Relaxed structures from a DFT study of S at the coincidence interface of Ir(111) with N-terminated TiN(111)

They can include metastable forms and reference structures, such as a clean host or a free molecule. Learned potentials proposed many of the starting structures, and made any amorphous part.

A slab (Ir92N52STi39), relaxed in r2SCAN with the first 42 atoms held:
184
Lattice="10.8748 0 0 -5.4374 9.4178 0 0 0 32.82" pbc="T T F"
Ti 7.55 0.943 12.436
Ti 2.505 2.425 12.401
Ti 5.468 3.04 12.425
Ti 3.389 5.272 12.439
Ti 1.255 7.512 12.445
Ti 4.16 8.182 12.442
Ti -3.866 8.955 12.449
Ti 4.538 0.226 12.466
Ti -0.409 1.743 12.467
Ti 8.428 3.881 12.514
Ti 0.479 4.67 12.451
Ti 6.262 5.952 12.511
Ti -1.74 6.808 12.533
N 2.851 0.74 13.329
N 0.884 2.955 13.33
N 3.794 3.553 13.324
N 10.812 0.065 13.394
N 5.825 1.366 13.387
N 6.695 4.219 13.409
N -1.159 5.136 13.415
N 1.765 5.807 13.392
N 4.616 6.474 13.442
N -3.465 7.292 13.416
N -0.461 7.974 13.44
N 8.801 2.199 13.454
N 2.506 8.688 13.609
Ir -0.15 0.739 15.307
Ir 2.589 0.84 15.314
Ir 7.947 0.832 15.347
Ir 5.299 0.951 15.302
Ir -1.645 3.09 15.284
Ir 1.109 3.146 15.314
Ir 3.842 3.274 15.309
Ir 6.533 3.368 15.304
Ir -0.319 5.431 15.304
Ir 2.393 5.567 15.305
Ir 5.172 5.687 15.282
Ir -4.112 7.881 15.308
Ir -1.414 7.909 15.284
Ir 1.184 7.924 15.351
Ir 3.858 7.929 15.352
Ir -2.922 5.562 15.462
N 2.925 0.715 6.504
N 5.857 1.442 6.51
N 8.78 2.174 6.516
N 0.831 2.898 6.504
N 3.767 3.619 6.501
N 6.696 4.344 6.517
N -1.258 5.071 6.519
N 1.671 5.795 6.51
N 4.605 6.517 6.514
N -3.348 7.238 6.519
N -0.422 7.961 6.517
N 2.509 8.69 6.512
N 5.434 9.413 6.512
Ti 1.253 1.207 7.239
Ti 4.18 1.926 7.235
Ti 2.092 4.101 7.236
Ti 5.021 4.828 7.25
Ti 9.198 0.482 7.252
Ti 7.104 2.654 7.256
Ti -0.842 3.379 7.256
Ti -2.929 5.551 7.268
Ti 0.001 6.269 7.261
Ti 2.931 7 7.25
Ti 5.859 7.729 7.259
Ti -2.092 8.445 7.256
Ti 0.834 9.167 7.251
N 4.594 0.233 8.787
N 7.529 0.961 8.792
N -0.42 1.693 8.786
N 2.508 2.41 8.778
N 5.444 3.137 8.788
N 8.366 3.868 8.808
N 0.41 4.591 8.793
N 3.35 5.306 8.783
N 6.28 6.03 8.807
N -1.682 6.755 8.812
N 1.252 7.483 8.794
N 4.181 8.206 8.792
N -3.767 8.923 8.794
Ti 10.839 0.026 9.909
Ti 2.919 0.705 9.873
Ti 5.848 1.399 9.902
Ti 8.75 2.166 9.927
Ti 0.819 2.911 9.877
Ti 3.781 3.62 9.865
Ti 6.695 4.333 9.919
Ti -1.253 5.076 9.927
Ti 1.711 5.804 9.905
Ti 4.616 6.544 9.922
Ti -3.357 7.244 9.926
Ti -0.402 7.938 9.932
Ti 2.51 8.685 9.914
N 9.194 0.478 11.139
N 1.239 1.21 11.084
N 4.182 1.914 11.077
N 7.115 2.634 11.124
N -0.84 3.385 11.119
N 2.102 4.109 11.08
N 5.026 4.821 11.109
N 0.012 6.288 11.13
N 2.932 7.006 11.136
N 5.836 7.728 11.127
N -2.102 8.446 11.12
N 0.84 9.166 11.138
N -2.93 5.552 11.16
Ir 1.194 0.068 17.502
Ir 3.897 0.083 17.523
Ir 6.591 0.083 17.525
Ir 9.327 0.066 17.527
Ir -0.202 2.395 17.503
Ir 2.516 2.424 17.491
Ir 7.92 2.41 17.498
Ir 5.213 2.458 17.5
Ir -1.57 4.725 17.54
Ir 1.137 4.745 17.499
Ir 3.85 4.791 17.514
Ir 6.555 4.807 17.536
Ir -0.174 7.109 17.519
Ir 2.51 7.116 17.53
Ir 5.24 7.165 17.497
Ir -2.886 7.142 17.556
Ir 1.161 1.638 19.723
Ir 3.875 1.641 19.729
Ir 6.592 1.647 19.714
Ir 9.313 1.634 19.723
Ir -0.205 3.987 19.725
Ir 2.519 3.991 19.742
Ir 5.239 3.998 19.744
Ir 7.95 3.987 19.734
Ir -1.571 6.338 19.746
Ir 1.153 6.341 19.721
Ir 3.876 6.352 19.734
Ir -2.924 8.691 19.739
Ir -0.193 8.704 19.731
Ir 2.522 8.698 19.719
Ir 5.239 8.7 19.716
Ir 6.588 6.344 19.75
Ir 5.237 0.844 21.933
Ir -0.201 0.856 21.949
Ir 7.963 0.856 21.94
Ir 1.155 7.917 21.936
Ir 2.514 0.858 21.951
Ir -1.561 3.206 21.956
Ir 1.185 3.216 21.957
Ir 3.874 3.214 21.98
Ir 6.567 3.22 21.961
Ir -0.199 5.549 21.95
Ir -2.937 5.552 21.994
Ir 2.528 5.56 21.977
Ir 5.217 5.551 21.973
Ir -4.29 7.91 21.98
Ir -1.574 7.903 21.97
Ir 3.881 7.891 21.963
Ir 3.887 0.06 24.13
Ir 6.609 0.077 24.129
Ir 2.566 2.449 24.136
Ir 5.251 2.387 24.131
Ir 1.206 4.803 24.129
Ir -0.199 7.14 24.125
Ir 2.496 7.164 24.126
Ir 1.14 0.073 24.157
Ir 9.322 0.091 24.182
Ir -0.206 2.42 24.185
Ir 7.974 2.417 24.185
Ir 6.487 4.721 24.229
Ir -1.566 4.758 24.163
Ir -2.918 7.133 24.154
Ir 5.138 7.071 24.226
S 4.707 5.262 25.715
Ir 2.637 4.061 26.16
Ir 3.901 1.62 26.264
Ir 1.247 1.692 26.293
Ir 6.647 1.661 26.285
Ir 8.009 3.914 26.3
Ir -0.112 4.041 26.291
Ir -1.534 6.335 26.321
Ir 1.155 6.376 26.263
Ir 6.719 6.419 26.346
Ir -2.916 8.726 26.322
Ir -0.163 8.72 26.321
Ir 2.565 8.729 26.285
Ir 5.197 8.792 26.299

A slab (Ir93N52STi39), relaxed in r2SCAN with the first 42 atoms held:
185
Lattice="10.8748 0 0 -5.4374 9.4178 0 0 0 32.82" pbc="T T F"
Ti 7.55 0.943 12.436
Ti 2.505 2.425 12.401
Ti 5.468 3.04 12.425
Ti 3.389 5.272 12.439
Ti 1.255 7.512 12.445
Ti 4.16 8.182 12.442
Ti -3.866 8.955 12.449
Ti 4.538 0.226 12.466
Ti -0.409 1.743 12.467
Ti 8.428 3.881 12.514
Ti 0.479 4.67 12.451
Ti 6.262 5.952 12.511
Ti -1.74 6.808 12.533
N 2.851 0.74 13.329
N 0.884 2.955 13.33
N 3.794 3.553 13.324
N 10.812 0.065 13.394
N 5.825 1.366 13.387
N 6.695 4.219 13.409
N -1.159 5.136 13.415
N 1.765 5.807 13.392
N 4.616 6.474 13.442
N -3.465 7.292 13.416
N -0.461 7.974 13.44
N 8.801 2.199 13.454
N 2.506 8.688 13.609
Ir -0.15 0.739 15.307
Ir 2.589 0.84 15.314
Ir 7.947 0.832 15.347
Ir 5.299 0.951 15.302
Ir -1.645 3.09 15.284
Ir 1.109 3.146 15.314
Ir 3.842 3.274 15.309
Ir 6.533 3.368 15.304
Ir -0.319 5.431 15.304
Ir 2.393 5.567 15.305
Ir 5.172 5.687 15.282
Ir -4.112 7.881 15.308
Ir -1.414 7.909 15.284
Ir 1.184 7.924 15.351
Ir 3.858 7.929 15.352
Ir -2.922 5.562 15.462
S -0.835 5.475 4.937
N -1.32 5.013 6.444
N 2.925 0.714 6.505
N 5.861 1.45 6.509
N 8.784 2.166 6.521
N 0.814 2.889 6.519
N 3.765 3.611 6.501
N 6.688 4.35 6.524
N 1.72 5.77 6.513
N 4.607 6.515 6.512
N -3.352 7.221 6.534
N -0.438 8.008 6.52
N 2.51 8.688 6.508
N 5.436 9.408 6.505
Ti 1.256 1.19 7.249
Ti 4.182 1.923 7.243
Ti 0.033 6.297 7.165
Ti 9.195 0.465 7.254
Ti 7.103 2.655 7.264
Ti -0.823 3.284 7.337
Ti 2.101 4.088 7.26
Ti 5.006 4.824 7.259
Ti 2.943 7 7.262
Ti 5.847 7.732 7.267
Ti -2.094 8.455 7.28
Ti 0.841 9.181 7.263
Ti -3.019 5.575 7.351
N 4.589 0.237 8.785
N 7.526 0.96 8.79
N -0.423 1.697 8.772
N 2.509 2.407 8.781
N 5.446 3.133 8.788
N 8.373 3.873 8.799
N 0.402 4.591 8.776
N 3.358 5.297 8.781
N 6.286 6.027 8.793
N -1.683 6.746 8.797
N 1.252 7.48 8.773
N 4.182 8.204 8.784
N -3.772 8.928 8.794
Ti 10.834 0.034 9.911
Ti 2.918 0.706 9.88
Ti 5.844 1.392 9.902
Ti 8.744 2.164 9.944
Ti 0.829 2.916 9.897
Ti 3.784 3.619 9.87
Ti 6.699 4.317 9.945
Ti -1.251 5.077 9.916
Ti 1.697 5.797 9.888
Ti 4.621 6.536 9.925
Ti -3.358 7.248 9.941
Ti -0.41 7.926 9.915
Ti 2.505 8.676 9.912
N 9.192 0.473 11.14
N 1.238 1.211 11.087
N 4.182 1.912 11.081
N 7.113 2.63 11.13
N -0.84 3.383 11.12
N 2.102 4.109 11.081
N 5.025 4.821 11.111
N 0.014 6.287 11.124
N 2.93 7.006 11.13
N 5.835 7.727 11.127
N -2.101 8.445 11.12
N 0.839 9.161 11.134
N -2.93 5.551 11.161
Ir 1.195 0.068 17.503
Ir 3.9 0.08 17.518
Ir 6.59 0.083 17.528
Ir 9.326 0.066 17.527
Ir -0.204 2.395 17.505
Ir 2.516 2.421 17.496
Ir 7.919 2.411 17.498
Ir 5.213 2.456 17.503
Ir -1.571 4.729 17.543
Ir 1.134 4.746 17.504
Ir 3.848 4.791 17.509
Ir 6.552 4.807 17.538
Ir -2.876 7.149 17.547
Ir -0.175 7.115 17.514
Ir 2.507 7.118 17.531
Ir 5.238 7.163 17.5
Ir 1.155 1.638 19.725
Ir 3.872 1.647 19.742
Ir 6.59 1.647 19.716
Ir 9.308 1.635 19.722
Ir -0.211 3.988 19.728
Ir 2.509 3.989 19.735
Ir 5.234 3.998 19.744
Ir 7.947 3.99 19.732
Ir -1.569 6.344 19.749
Ir 1.158 6.339 19.734
Ir 6.587 6.347 19.732
Ir 3.871 6.352 19.734
Ir -2.921 8.694 19.741
Ir -0.19 8.709 19.741
Ir 2.518 8.7 19.721
Ir 5.238 8.702 19.714
Ir -4.279 7.923 21.948
Ir -0.211 0.854 21.95
Ir 2.511 0.862 21.963
Ir 5.241 0.854 21.958
Ir 7.954 0.854 21.954
Ir -1.57 3.204 21.957
Ir 1.162 3.207 21.956
Ir 3.873 3.202 21.972
Ir 6.579 3.213 21.953
Ir -2.923 5.562 21.962
Ir -0.201 5.551 21.963
Ir 2.513 5.57 21.967
Ir 5.234 5.565 21.972
Ir -1.565 7.913 21.977
Ir 1.164 7.922 21.963
Ir 3.877 7.91 21.953
Ir 1.131 0.067 24.147
Ir 3.89 0.071 24.146
Ir 1.173 4.787 24.148
Ir -2.928 7.133 24.139
Ir -0.193 7.143 24.143
Ir 6.607 0.079 24.161
Ir 9.311 0.075 24.175
Ir -0.239 2.406 24.189
Ir 2.53 2.433 24.16
Ir 7.951 2.422 24.18
Ir 5.227 2.468 24.197
Ir -1.581 4.76 24.153
Ir 3.878 4.783 24.199
Ir 6.54 4.774 24.197
Ir 2.549 7.109 24.193
Ir 5.205 7.095 24.191
Ir 1.173 1.603 26.3
Ir 3.844 1.607 26.306
Ir 6.616 1.67 26.287
Ir 2.384 3.919 26.294
Ir -0.228 4.03 26.299
Ir 7.922 3.961 26.29
Ir -1.551 6.348 26.325
Ir 1.111 6.339 26.303
Ir 6.705 6.418 26.292
Ir -2.916 8.713 26.328
Ir -0.169 8.722 26.328
Ir 2.553 8.708 26.286
Ir 5.19 8.696 26.289

A slab (Ir93N52STi39), relaxed in r2SCAN with the first 42 atoms held:
185
Lattice="10.8748 0 0 -5.4374 9.4178 0 0 0 32.82" pbc="T T F"
Ti 7.55 0.943 12.436
Ti 2.505 2.425 12.401
Ti 5.468 3.04 12.425
Ti 3.389 5.272 12.439
Ti 1.255 7.512 12.445
Ti 4.16 8.182 12.442
Ti -3.866 8.955 12.449
Ti 4.538 0.226 12.466
Ti -0.409 1.743 12.467
Ti 8.428 3.881 12.514
Ti 0.479 4.67 12.451
Ti 6.262 5.952 12.511
Ti -1.74 6.808 12.533
N 2.851 0.74 13.329
N 0.884 2.955 13.33
N 3.794 3.553 13.324
N 10.812 0.065 13.394
N 5.825 1.366 13.387
N 6.695 4.219 13.409
N -1.159 5.136 13.415
N 1.765 5.807 13.392
N 4.616 6.474 13.442
N -3.465 7.292 13.416
N -0.461 7.974 13.44
N 8.801 2.199 13.454
N 2.506 8.688 13.609
Ir -0.15 0.739 15.307
Ir 2.589 0.84 15.314
Ir 7.947 0.832 15.347
Ir 5.299 0.951 15.302
Ir -1.645 3.09 15.284
Ir 1.109 3.146 15.314
Ir 3.842 3.274 15.309
Ir 6.533 3.368 15.304
Ir -0.319 5.431 15.304
Ir 2.393 5.567 15.305
Ir 5.172 5.687 15.282
Ir -4.112 7.881 15.308
Ir -1.414 7.909 15.284
Ir 1.184 7.924 15.351
Ir 3.858 7.929 15.352
Ir -2.922 5.562 15.462
S -0.003 8.365 4.936
N -0.476 7.906 6.447
N 2.92 0.702 6.518
N 5.841 1.494 6.513
N 8.783 2.174 6.513
N 0.833 2.894 6.499
N 3.768 3.62 6.501
N 6.701 4.354 6.516
N -1.252 5.066 6.526
N 1.655 5.786 6.524
N 4.603 6.512 6.512
N -3.355 7.246 6.523
N 2.556 8.667 6.513
N 5.436 9.413 6.51
Ti 1.241 1.213 7.249
Ti 2.097 4.086 7.245
Ti 0.868 9.201 7.16
Ti 9.21 0.485 7.263
Ti 4.178 1.939 7.258
Ti 7.112 2.671 7.268
Ti -0.844 3.364 7.261
Ti 5.024 4.828 7.257
Ti -2.926 5.556 7.275
Ti 0.022 6.178 7.343
Ti 2.941 6.99 7.272
Ti 5.845 7.726 7.267
Ti -2.181 8.473 7.333
N 4.592 0.223 8.772
N 7.53 0.96 8.771
N -0.419 1.692 8.78
N 2.503 2.417 8.778
N 5.439 3.142 8.786
N 8.362 3.868 8.806
N 0.409 4.596 8.78
N 3.351 5.304 8.785
N 6.28 6.027 8.806
N -1.677 6.76 8.804
N 1.242 7.483 8.777
N 4.189 8.198 8.789
N -3.758 8.92 8.78
Ti 10.842 0.019 9.913
Ti 2.921 0.711 9.891
Ti 5.84 1.387 9.886
Ti 8.743 2.157 9.925
Ti 0.814 2.918 9.884
Ti 3.779 3.622 9.87
Ti 6.689 4.327 9.918
Ti 1.713 5.809 9.918
Ti 4.614 6.542 9.925
Ti -3.358 7.232 9.949
Ti -0.404 7.939 9.921
Ti 2.497 8.678 9.898
Ti -1.268 5.076 9.953
N 9.191 0.478 11.133
N 1.237 1.21 11.084
N 4.183 1.913 11.078
N 7.114 2.63 11.12
N -0.842 3.38 11.12
N 2.101 4.108 11.083
N 5.026 4.82 11.111
N 0.011 6.287 11.131
N 2.932 7.009 11.137
N 5.835 7.729 11.129
N -2.103 8.447 11.122
N 0.841 9.165 11.133
N -2.931 5.548 11.164
Ir 1.196 0.067 17.503
Ir 3.901 0.079 17.518
Ir 6.59 0.082 17.528
Ir 9.327 0.064 17.527
Ir -0.204 2.393 17.505
Ir 2.517 2.42 17.495
Ir 7.92 2.41 17.498
Ir 5.213 2.455 17.503
Ir -1.57 4.727 17.542
Ir 1.135 4.745 17.504
Ir 3.849 4.79 17.509
Ir 6.552 4.806 17.538
Ir -2.876 7.148 17.547
Ir -0.174 7.113 17.514
Ir 2.507 7.117 17.532
Ir 5.239 7.162 17.5
Ir 1.157 1.636 19.725
Ir 3.873 1.645 19.742
Ir 6.592 1.645 19.716
Ir 9.31 1.632 19.722
Ir -0.209 3.986 19.728
Ir 2.51 3.987 19.735
Ir 5.235 3.996 19.744
Ir 7.949 3.988 19.732
Ir -1.567 6.342 19.748
Ir 1.159 6.337 19.734
Ir 3.872 6.35 19.734
Ir 6.589 6.345 19.732
Ir -2.92 8.692 19.741
Ir -0.189 8.707 19.742
Ir 2.519 8.698 19.721
Ir 5.239 8.7 19.714
Ir -4.277 7.92 21.948
Ir -0.209 0.851 21.95
Ir 2.513 0.859 21.963
Ir 5.243 0.851 21.958
Ir 7.956 0.851 21.954
Ir -1.569 3.201 21.957
Ir 1.163 3.204 21.956
Ir 3.875 3.199 21.972
Ir 6.581 3.21 21.954
Ir -0.199 5.548 21.963
Ir -2.921 5.559 21.962
Ir 2.514 5.567 21.967
Ir 5.236 5.562 21.972
Ir -1.563 7.91 21.977
Ir 1.166 7.918 21.963
Ir 3.879 7.907 21.953
Ir 1.133 0.064 24.147
Ir 3.892 0.068 24.146
Ir 1.175 4.783 24.148
Ir -2.925 7.129 24.139
Ir -0.191 7.139 24.143
Ir 6.609 0.076 24.161
Ir 9.313 0.071 24.176
Ir -0.237 2.403 24.189
Ir 2.532 2.429 24.16
Ir 7.953 2.419 24.18
Ir 5.229 2.464 24.198
Ir -1.579 4.756 24.153
Ir 3.88 4.779 24.199
Ir 6.542 4.771 24.198
Ir 2.551 7.106 24.193
Ir 5.207 7.091 24.191
Ir 1.175 1.599 26.3
Ir 3.846 1.603 26.306
Ir 6.618 1.666 26.287
Ir 2.386 3.915 26.294
Ir -0.226 4.026 26.299
Ir 7.924 3.957 26.29
Ir -1.549 6.344 26.325
Ir 1.114 6.335 26.303
Ir 6.708 6.415 26.293
Ir -2.914 8.709 26.328
Ir -0.167 8.718 26.328
Ir 2.555 8.704 26.286
Ir 5.192 8.692 26.289

A slab (Ir93N52STi39), relaxed in r2SCAN with the first 42 atoms held:
185
Lattice="10.8748 0 0 -5.4374 9.4178 0 0 0 32.82" pbc="T T F"
Ti 7.55 0.943 12.436
Ti 2.505 2.425 12.401
Ti 5.468 3.04 12.425
Ti 3.389 5.272 12.439
Ti 1.255 7.512 12.445
Ti 4.16 8.182 12.442
Ti -3.866 8.955 12.449
Ti 4.538 0.226 12.466
Ti -0.409 1.743 12.467
Ti 8.428 3.881 12.514
Ti 0.479 4.67 12.451
Ti 6.262 5.952 12.511
Ti -1.74 6.808 12.533
N 2.851 0.74 13.329
N 0.884 2.955 13.33
N 3.794 3.553 13.324
N 10.812 0.065 13.394
N 5.825 1.366 13.387
N 6.695 4.219 13.409
N -1.159 5.136 13.415
N 1.765 5.807 13.392
N 4.616 6.474 13.442
N -3.465 7.292 13.416
N -0.461 7.974 13.44
N 8.801 2.199 13.454
N 2.506 8.688 13.609
Ir -0.15 0.739 15.307
Ir 2.589 0.84 15.314
Ir 7.947 0.832 15.347
Ir 5.299 0.951 15.302
Ir -1.645 3.09 15.284
Ir 1.109 3.146 15.314
Ir 3.842 3.274 15.309
Ir 6.533 3.368 15.304
Ir -0.319 5.431 15.304
Ir 2.393 5.567 15.305
Ir 5.172 5.687 15.282
Ir -4.112 7.881 15.308
Ir -1.414 7.909 15.284
Ir 1.184 7.924 15.351
Ir 3.858 7.929 15.352
Ir -2.922 5.562 15.462
S 5.305 1.594 4.928
N 5.943 1.419 6.441
N 2.886 0.673 6.507
N 8.786 2.18 6.52
N 0.831 2.898 6.503
N 3.764 3.672 6.504
N 6.713 4.334 6.53
N -1.256 5.073 6.514
N 1.672 5.794 6.509
N 4.613 6.516 6.512
N -3.349 7.236 6.519
N -0.408 7.962 6.531
N 2.507 8.676 6.517
N 5.424 9.411 6.512
Ti 4.142 1.935 7.126
Ti 2.086 4.108 7.248
Ti 9.194 0.48 7.259
Ti 1.236 1.203 7.252
Ti 7.176 2.719 7.336
Ti -0.826 3.383 7.26
Ti 5.026 4.84 7.272
Ti -2.916 5.563 7.278
Ti 0.003 6.255 7.27
Ti 2.942 6.986 7.258
Ti 5.858 7.73 7.266
Ti -2.1 8.435 7.279
Ti 0.858 9.072 7.332
N 4.604 0.237 8.77
N 7.524 0.963 8.786
N -0.419 1.689 8.785
N 2.508 2.411 8.759
N 5.451 3.128 8.773
N 8.361 3.86 8.794
N 0.409 4.592 8.787
N 3.354 5.317 8.781
N 6.282 6.032 8.81
N -1.684 6.748 8.811
N 1.251 7.489 8.779
N 4.183 8.206 8.791
N -3.769 8.916 8.793
Ti 3.793 3.61 9.848
Ti 10.846 0.026 9.909
Ti 2.935 0.709 9.858
Ti 5.849 1.401 9.89
Ti 8.759 2.155 9.948
Ti 0.83 2.911 9.879
Ti 6.693 4.334 9.935
Ti -1.257 5.071 9.932
Ti 1.713 5.812 9.91
Ti 4.617 6.543 9.924
Ti -3.359 7.244 9.931
Ti -0.41 7.94 9.944
Ti 2.519 8.69 9.935
N 9.198 0.479 11.144
N 1.243 1.212 11.08
N 4.181 1.915 11.072
N 7.116 2.634 11.127
N -0.837 3.384 11.119
N 2.102 4.105 11.075
N 5.025 4.82 11.108
N 0.013 6.285 11.13
N 2.933 7.004 11.14
N 5.837 7.728 11.13
N -2.1 8.447 11.118
N 0.839 9.165 11.139
N -2.929 5.549 11.163
Ir 1.195 0.067 17.503
Ir 3.901 0.079 17.518
Ir 6.59 0.082 17.528
Ir 9.326 0.065 17.527
Ir -0.204 2.394 17.505
Ir 2.516 2.421 17.495
Ir 7.919 2.41 17.498
Ir 5.213 2.455 17.502
Ir -1.57 4.728 17.542
Ir 1.135 4.745 17.504
Ir 3.849 4.79 17.509
Ir 6.552 4.806 17.538
Ir -2.876 7.148 17.547
Ir -0.175 7.114 17.514
Ir 2.507 7.117 17.532
Ir 5.238 7.162 17.5
Ir 1.156 1.637 19.725
Ir 3.872 1.646 19.742
Ir 6.591 1.645 19.716
Ir 9.309 1.633 19.722
Ir -0.21 3.986 19.728
Ir 2.509 3.987 19.735
Ir 5.234 3.996 19.744
Ir 7.948 3.988 19.732
Ir -1.568 6.343 19.748
Ir 1.158 6.338 19.734
Ir 6.588 6.345 19.732
Ir 3.871 6.35 19.734
Ir -2.92 8.693 19.741
Ir -0.189 8.707 19.742
Ir 2.519 8.699 19.721
Ir 5.238 8.7 19.714
Ir -4.278 7.92 21.948
Ir -0.21 0.852 21.95
Ir 2.512 0.86 21.963
Ir 5.242 0.852 21.958
Ir 7.955 0.852 21.954
Ir -1.57 3.203 21.957
Ir 1.163 3.205 21.956
Ir 3.874 3.2 21.972
Ir 6.58 3.211 21.954
Ir -0.2 5.549 21.963
Ir -2.922 5.56 21.962
Ir 2.514 5.568 21.967
Ir 5.235 5.563 21.972
Ir -1.564 7.91 21.977
Ir 1.165 7.92 21.963
Ir 3.878 7.908 21.953
Ir 1.132 0.065 24.147
Ir 3.891 0.069 24.146
Ir 1.174 4.784 24.148
Ir -2.927 7.13 24.139
Ir -0.192 7.14 24.143
Ir 6.608 0.077 24.161
Ir 9.312 0.072 24.176
Ir -0.238 2.404 24.189
Ir 2.531 2.43 24.16
Ir 7.952 2.42 24.18
Ir 5.228 2.465 24.198
Ir -1.58 4.757 24.153
Ir 3.879 4.781 24.199
Ir 6.541 4.772 24.198
Ir 2.55 7.107 24.193
Ir 5.206 7.092 24.191
Ir 1.174 1.6 26.3
Ir 3.845 1.604 26.306
Ir 6.617 1.667 26.287
Ir 2.385 3.916 26.294
Ir -0.227 4.027 26.3
Ir 7.923 3.958 26.29
Ir -1.55 6.345 26.325
Ir 1.112 6.337 26.303
Ir 6.707 6.416 26.293
Ir -2.915 8.71 26.328
Ir -0.168 8.719 26.328
Ir 2.554 8.706 26.286
Ir 5.191 8.694 26.289

A slab (Ir93N52STi39), relaxed in r2SCAN with the first 42 atoms held:
185
Lattice="10.8748 0 0 -5.4374 9.4178 0 0 0 32.82" pbc="T T F"
Ti 7.55 0.943 12.436
Ti 2.505 2.425 12.401
Ti 5.468 3.04 12.425
Ti 3.389 5.272 12.439
Ti 1.255 7.512 12.445
Ti 4.16 8.182 12.442
Ti -3.866 8.955 12.449
Ti 4.538 0.226 12.466
Ti -0.409 1.743 12.467
Ti 8.428 3.881 12.514
Ti 0.479 4.67 12.451
Ti 6.262 5.952 12.511
Ti -1.74 6.808 12.533
N 2.851 0.74 13.329
N 0.884 2.955 13.33
N 3.794 3.553 13.324
N 10.812 0.065 13.394
N 5.825 1.366 13.387
N 6.695 4.219 13.409
N -1.159 5.136 13.415
N 1.765 5.807 13.392
N 4.616 6.474 13.442
N -3.465 7.292 13.416
N -0.461 7.974 13.44
N 8.801 2.199 13.454
N 2.506 8.688 13.609
Ir -0.15 0.739 15.307
Ir 2.589 0.84 15.314
Ir 7.947 0.832 15.347
Ir 5.299 0.951 15.302
Ir -1.645 3.09 15.284
Ir 1.109 3.146 15.314
Ir 3.842 3.274 15.309
Ir 6.533 3.368 15.304
Ir -0.319 5.431 15.304
Ir 2.393 5.567 15.305
Ir 5.172 5.687 15.282
Ir -4.112 7.881 15.308
Ir -1.414 7.909 15.284
Ir 1.184 7.924 15.351
Ir 3.858 7.929 15.352
Ir -2.922 5.562 15.462
S 4.189 1.918 3.459
Ti 4.182 1.925 5.634
N 2.896 0.688 6.38
N 5.893 1.433 6.386
N 3.754 3.66 6.373
N 0.001 0.001 6.528
N 8.77 2.183 6.533
N 0.833 2.894 6.511
N 6.69 4.343 6.524
N -1.26 5.072 6.535
N 1.666 5.784 6.525
N 4.606 6.513 6.529
N -3.337 7.241 6.534
N -0.421 7.966 6.524
N 2.501 8.692 6.527
Ti 1.303 1.208 7.211
Ti 7.05 2.636 7.23
Ti 2.131 4.066 7.207
Ti 4.993 4.785 7.216
Ti 2.927 6.998 7.249
Ti -2.083 8.499 7.226
Ti 0.807 9.212 7.221
Ti 9.197 0.487 7.252
Ti -0.848 3.376 7.265
Ti -2.931 5.559 7.277
Ti 0.006 6.268 7.269
Ti 5.861 7.729 7.26
N 4.61 0.168 8.847
N 7.503 0.968 8.78
N -0.442 1.698 8.806
N 2.444 2.428 8.833
N 5.492 3.18 8.847
N 8.375 3.88 8.832
N 0.396 4.595 8.816
N 3.355 5.281 8.768
N 6.295 6.046 8.826
N -1.678 6.745 8.836
N 1.257 7.464 8.811
N 4.18 8.206 8.8
N -3.75 8.942 8.78
Ti 2.941 0.734 9.803
Ti 5.814 1.413 9.826
Ti 3.785 3.586 9.791
Ti 10.831 0.043 9.903
Ti 8.737 2.173 9.928
Ti 0.818 2.909 9.877
Ti 6.696 4.341 9.918
Ti -1.252 5.07 9.928
Ti 1.714 5.789 9.901
Ti 4.636 6.54 9.919
Ti -3.343 7.257 9.926
Ti -0.406 7.934 9.931
Ti 2.499 8.67 9.903
N 9.189 0.478 11.134
N 1.23 1.208 11.086
N 4.182 1.915 11.058
N 7.113 2.633 11.128
N -0.856 3.385 11.132
N 2.103 4.108 11.083
N 5.029 4.832 11.109
N 0.022 6.28 11.14
N 2.934 7.005 11.131
N 5.838 7.734 11.122
N -2.101 8.443 11.124
N 0.846 9.163 11.134
N -2.925 5.564 11.175
Ir 1.195 0.067 17.503
Ir 3.901 0.079 17.518
Ir 6.59 0.082 17.529
Ir 9.326 0.065 17.527
Ir -0.204 2.394 17.505
Ir 2.516 2.421 17.495
Ir 7.919 2.41 17.498
Ir 5.213 2.456 17.502
Ir -1.571 4.728 17.542
Ir 1.135 4.746 17.504
Ir 3.849 4.79 17.509
Ir 6.552 4.806 17.539
Ir -2.876 7.148 17.547
Ir -0.175 7.114 17.515
Ir 2.507 7.117 17.532
Ir 5.238 7.162 17.501
Ir 1.156 1.637 19.725
Ir 3.872 1.646 19.742
Ir 6.59 1.646 19.716
Ir 9.309 1.633 19.722
Ir -0.21 3.986 19.728
Ir 2.51 3.987 19.735
Ir 5.234 3.997 19.744
Ir 7.948 3.988 19.732
Ir -1.568 6.342 19.748
Ir 1.158 6.337 19.734
Ir 6.588 6.345 19.732
Ir 3.871 6.35 19.734
Ir -2.92 8.693 19.74
Ir -0.189 8.707 19.742
Ir 2.519 8.699 19.721
Ir 5.239 8.7 19.714
Ir -4.278 7.92 21.948
Ir -0.21 0.852 21.95
Ir 2.512 0.86 21.963
Ir 5.242 0.852 21.958
Ir 7.955 0.852 21.954
Ir -1.57 3.202 21.957
Ir 1.163 3.204 21.955
Ir 3.874 3.199 21.972
Ir 6.58 3.211 21.953
Ir -0.2 5.548 21.963
Ir -2.922 5.56 21.962
Ir 2.514 5.568 21.967
Ir 5.235 5.563 21.972
Ir -1.564 7.91 21.977
Ir 1.165 7.919 21.963
Ir 3.878 7.908 21.954
Ir 1.132 0.065 24.147
Ir 3.891 0.068 24.145
Ir 1.174 4.784 24.147
Ir -2.927 7.13 24.139
Ir -0.192 7.14 24.143
Ir 6.607 0.077 24.16
Ir 9.312 0.072 24.175
Ir -0.238 2.404 24.189
Ir 2.531 2.43 24.16
Ir 7.952 2.419 24.179
Ir 5.228 2.465 24.197
Ir -1.58 4.757 24.153
Ir 3.879 4.78 24.199
Ir 6.54 4.772 24.197
Ir 2.55 7.107 24.193
Ir 5.206 7.092 24.191
Ir 1.174 1.6 26.3
Ir 3.845 1.604 26.306
Ir 6.617 1.667 26.287
Ir 2.385 3.916 26.294
Ir -0.227 4.027 26.3
Ir 7.923 3.958 26.289
Ir -1.55 6.345 26.325
Ir 1.112 6.337 26.303
Ir 6.706 6.415 26.292
Ir -2.915 8.71 26.327
Ir -0.168 8.719 26.328
Ir 2.554 8.706 26.286
Ir 5.191 8.694 26.289
